Relaxed point defects in ScWN3 (R-3)

Each is one defect in a periodic cell, named by the atoms that it adds and removes. Nearby atoms may have rearranged, and its site needn't be the most stable one. Unless it was free, the lattice is the bulk crystal's, which may come from another functional.

One interstitial H atom (HN48Sc16W16, charge +1), loosely relaxed in r2SCAN:
81
Lattice="-5.2716 -9.1307 0 -10.5432 0 0 -5.2716 -3.0436 -9.6886" pbc="T T T"
Sc -13.172 -4.558 -9.398
Sc -7.934 -4.537 -9.448
Sc -15.815 -9.114 -9.309
Sc -10.552 -9.137 -9.334
N -12.54 -9.141 -8.452
N -6.924 -6.231 -8.509
N -9.868 -4.618 -8.453
N -12.205 -2.856 -8.458
N -6.985 -2.81 -8.537
N -14.752 -10.803 -8.399
N -9.508 -10.8 -8.404
N -17.78 -9.181 -8.352
N -14.884 -7.371 -8.375
N -9.623 -7.394 -8.408
N -12.143 -6.23 -8.415
N -15.136 -4.627 -8.401
W -10.552 -3.074 -7.652
W -5.373 -2.998 -7.688
W -13.153 -7.599 -7.623
W -7.899 -7.491 -7.636
W -13.233 -10.63 -6.891
W -18.37 -10.496 -6.904
W -15.736 -6.068 -6.873
W -10.557 -6.089 -6.892
H -13.912 -3.762 -6.877
N -11.451 -10.862 -6.174
N -5.951 -4.46 -6.159
N -14.072 -3.022 -6.17
N -16.727 -10.795 -6.086
N -13.82 -9.078 -6.054
N -16.868 -7.396 -6.111
N -11.609 -7.405 -6.07
N -8.84 -6.335 -6.103
N -11.163 -4.484 -6.104
N -8.91 -2.875 -6.079
N -8.603 -9.142 -5.989
N -14.128 -6.272 -6.001
Sc -7.892 -4.577 -5.201
Sc -15.823 -9.055 -5.148
Sc -10.599 -9.144 -5.149
Sc -13.059 -4.605 -5.007
Sc -5.245 -3.095 -4.59
Sc -7.928 -7.603 -4.471
Sc -10.509 -2.974 -4.52
Sc -13.182 -7.625 -4.434
N -4.301 -1.355 -3.682
N -12.106 -9.286 -3.555
N -6.868 -9.287 -3.59
N -15.157 -7.628 -3.584
N -9.89 -7.641 -3.567
N -6.971 -5.854 -3.578
N -9.535 -4.724 -3.631
N -4.241 -4.711 -3.558
N -7.237 -3.1 -3.621
N -9.565 -1.263 -3.601
N -12.258 -5.909 -3.49
N -12.454 -3.108 -3.549
W -10.496 -6.051 -2.775
W -5.266 -6.072 -2.781
W -7.894 -1.551 -2.801
W -2.664 -1.518 -2.833
W -7.879 -4.556 -2.055
W -15.808 -9.123 -2.027
W -10.58 -9.096 -2.028
W -13.152 -4.566 -1.993
N -8.832 -9.323 -1.316
N -8.967 -5.885 -1.259
N -8.565 -2.964 -1.292
N -3.305 -2.965 -1.273
N -6.29 -1.381 -1.265
N -14.108 -9.308 -1.241
N -11.193 -7.585 -1.167
N -5.941 -7.546 -1.247
N -14.225 -5.9 -1.214
N -11.477 -4.779 -1.188
N -6.239 -4.773 -1.216
N -11.538 -1.352 -1.246
Sc -7.93 -7.585 -0.372
Sc -13.2 -7.595 -0.3
Sc -10.518 -3.006 -0.314
Sc -5.257 -3.044 -0.332

One interstitial H atom (HN48Sc16W16, charge -1), loosely relaxed in r2SCAN:
81
Lattice="-5.2716 -9.1307 0 -10.5432 0 0 -5.2716 -3.0436 -9.6886" pbc="T T T"
Sc -15.784 -9.142 -9.385
Sc -10.552 -9.099 -9.386
Sc -13.204 -4.593 -9.377
Sc -7.91 -4.569 -9.299
N -14.802 -10.837 -8.47
N -12.509 -9.185 -8.455
N -14.872 -7.408 -8.459
N -9.575 -7.408 -8.471
N -12.151 -6.248 -8.452
N -15.156 -4.595 -8.46
N -9.523 -10.782 -8.449
N -17.75 -9.195 -8.443
N -6.866 -6.234 -8.387
N -9.87 -4.639 -8.388
N -12.262 -2.861 -8.444
N -6.986 -2.837 -8.39
W -7.919 -7.681 -7.659
W -13.178 -7.614 -7.662
W -10.595 -2.999 -7.659
W -5.203 -3.017 -7.659
W -13.14 -10.703 -6.88
W -15.871 -6.095 -6.876
W -10.518 -6.034 -6.879
W -18.448 -10.655 -6.767
N -16.638 -10.878 -6.138
N -11.457 -10.853 -6.075
N -13.837 -9.09 -6.132
N -8.621 -8.975 -6.146
N -16.845 -7.481 -6.08
N -11.568 -7.444 -6.134
N -14.129 -6.298 -6.126
N -8.866 -6.26 -6.061
N -5.962 -4.555 -6.061
N -11.231 -4.502 -6.077
N -14.279 -2.978 -6.143
N -8.894 -2.889 -6.067
Sc -15.767 -9.152 -5.175
Sc -10.545 -9.083 -5.175
Sc -13.213 -4.592 -5.172
H -18.451 -10.656 -5.1
Sc -7.905 -4.567 -5.131
Sc -13.179 -7.614 -4.582
Sc -7.889 -7.602 -4.523
Sc -10.537 -3.073 -4.518
Sc -5.295 -3.045 -4.517
N -12.166 -9.286 -3.606
N -6.857 -9.273 -3.566
N -9.866 -7.671 -3.584
N -15.132 -7.645 -3.612
N -12.23 -5.901 -3.616
N -6.958 -5.883 -3.571
N -9.515 -4.732 -3.562
N -4.235 -4.714 -3.581
N -12.502 -3.122 -3.57
N -7.245 -3.088 -3.568
N -9.612 -1.315 -3.589
N -4.355 -1.31 -3.574
W -10.562 -6.108 -2.804
W -5.248 -6.098 -2.805
W -7.912 -1.499 -2.802
W -2.637 -1.525 -2.832
W -15.831 -9.145 -2.038
W -10.523 -9.14 -2.038
W -7.907 -4.566 -2.023
W -13.178 -4.544 -2.038
N -14.113 -9.338 -1.264
N -11.211 -7.551 -1.272
N -5.925 -7.56 -1.253
N -14.206 -5.932 -1.27
N -6.303 -1.349 -1.25
N -8.846 -9.349 -1.24
N -8.915 -5.945 -1.245
N -11.488 -4.779 -1.248
N -6.207 -4.748 -1.24
N -8.594 -3 -1.242
N -3.292 -2.986 -1.246
N -11.578 -1.358 -1.243
Sc -13.176 -7.607 -0.331
Sc -7.875 -7.62 -0.305
Sc -10.565 -3.059 -0.297
Sc -5.272 -3.011 -0.3

One interstitial H atom (HN48Sc16W16, atomic moments summing to 0.8 μB), loosely relaxed in r2SCAN:
81
Lattice="-5.2716 -9.1307 0 -10.5432 0 0 -5.2716 -3.0436 -9.6886" pbc="T T T"
Sc -15.805 -9.139 -9.365
Sc -10.546 -9.123 -9.37
Sc -13.19 -4.575 -9.362
Sc -7.91 -4.573 -9.35
N -9.591 -7.4 -8.452
N -14.786 -10.824 -8.44
N -9.517 -10.802 -8.428
N -17.77 -9.188 -8.424
N -12.515 -9.184 -8.442
N -14.87 -7.402 -8.446
N -12.145 -6.251 -8.438
N -6.873 -6.244 -8.422
N -15.154 -4.611 -8.44
N -9.874 -4.623 -8.427
N -12.246 -2.846 -8.427
N -6.974 -2.84 -8.43
W -13.179 -7.613 -7.651
W -7.91 -7.624 -7.655
W -10.552 -3.041 -7.653
W -5.261 -3.036 -7.655
W -13.166 -10.665 -6.884
W -15.827 -6.09 -6.881
W -10.538 -6.074 -6.884
W -18.445 -10.652 -6.842
N -16.695 -10.853 -6.11
N -11.476 -10.867 -6.09
N -13.831 -9.084 -6.101
N -8.611 -9.033 -6.122
N -16.847 -7.454 -6.093
N -11.574 -7.441 -6.103
N -14.125 -6.303 -6.096
N -8.853 -6.285 -6.089
N -11.206 -4.51 -6.091
N -5.943 -4.529 -6.086
N -14.23 -2.938 -6.119
N -8.924 -2.885 -6.092
Sc -15.787 -9.119 -5.162
Sc -10.558 -9.115 -5.164
Sc -13.179 -4.588 -5.161
Sc -7.905 -4.565 -5.165
H -18.452 -10.676 -5.098
Sc -13.179 -7.614 -4.532
Sc -7.911 -7.597 -4.524
Sc -10.527 -3.055 -4.518
Sc -5.288 -3.062 -4.519
N -12.155 -9.293 -3.595
N -6.877 -9.283 -3.589
N -15.143 -7.655 -3.597
N -9.881 -7.669 -3.58
N -12.232 -5.887 -3.601
N -6.958 -5.876 -3.594
N -9.509 -4.737 -3.585
N -4.232 -4.726 -3.578
N -12.501 -3.101 -3.589
N -7.251 -3.092 -3.59
N -9.606 -1.308 -3.582
N -4.337 -1.322 -3.597
W -10.551 -6.089 -2.8
W -5.269 -6.097 -2.801
W -7.902 -1.517 -2.799
W -2.637 -1.523 -2.814
W -15.808 -9.142 -2.037
W -10.533 -9.124 -2.038
W -13.184 -4.562 -2.037
W -7.907 -4.566 -2.032
N -5.929 -7.556 -1.26
N -11.483 -4.781 -1.252
N -11.573 -1.358 -1.252
N -6.307 -1.356 -1.26
N -14.118 -9.338 -1.241
N -8.849 -9.344 -1.247
N -11.208 -7.559 -1.248
N -14.205 -5.929 -1.25
N -8.929 -5.933 -1.249
N -6.212 -4.766 -1.244
N -8.577 -2.999 -1.244
N -3.295 -2.993 -1.25
Sc -13.175 -7.604 -0.32
Sc -7.891 -7.611 -0.322
Sc -10.547 -3.05 -0.317
Sc -5.274 -3.031 -0.323
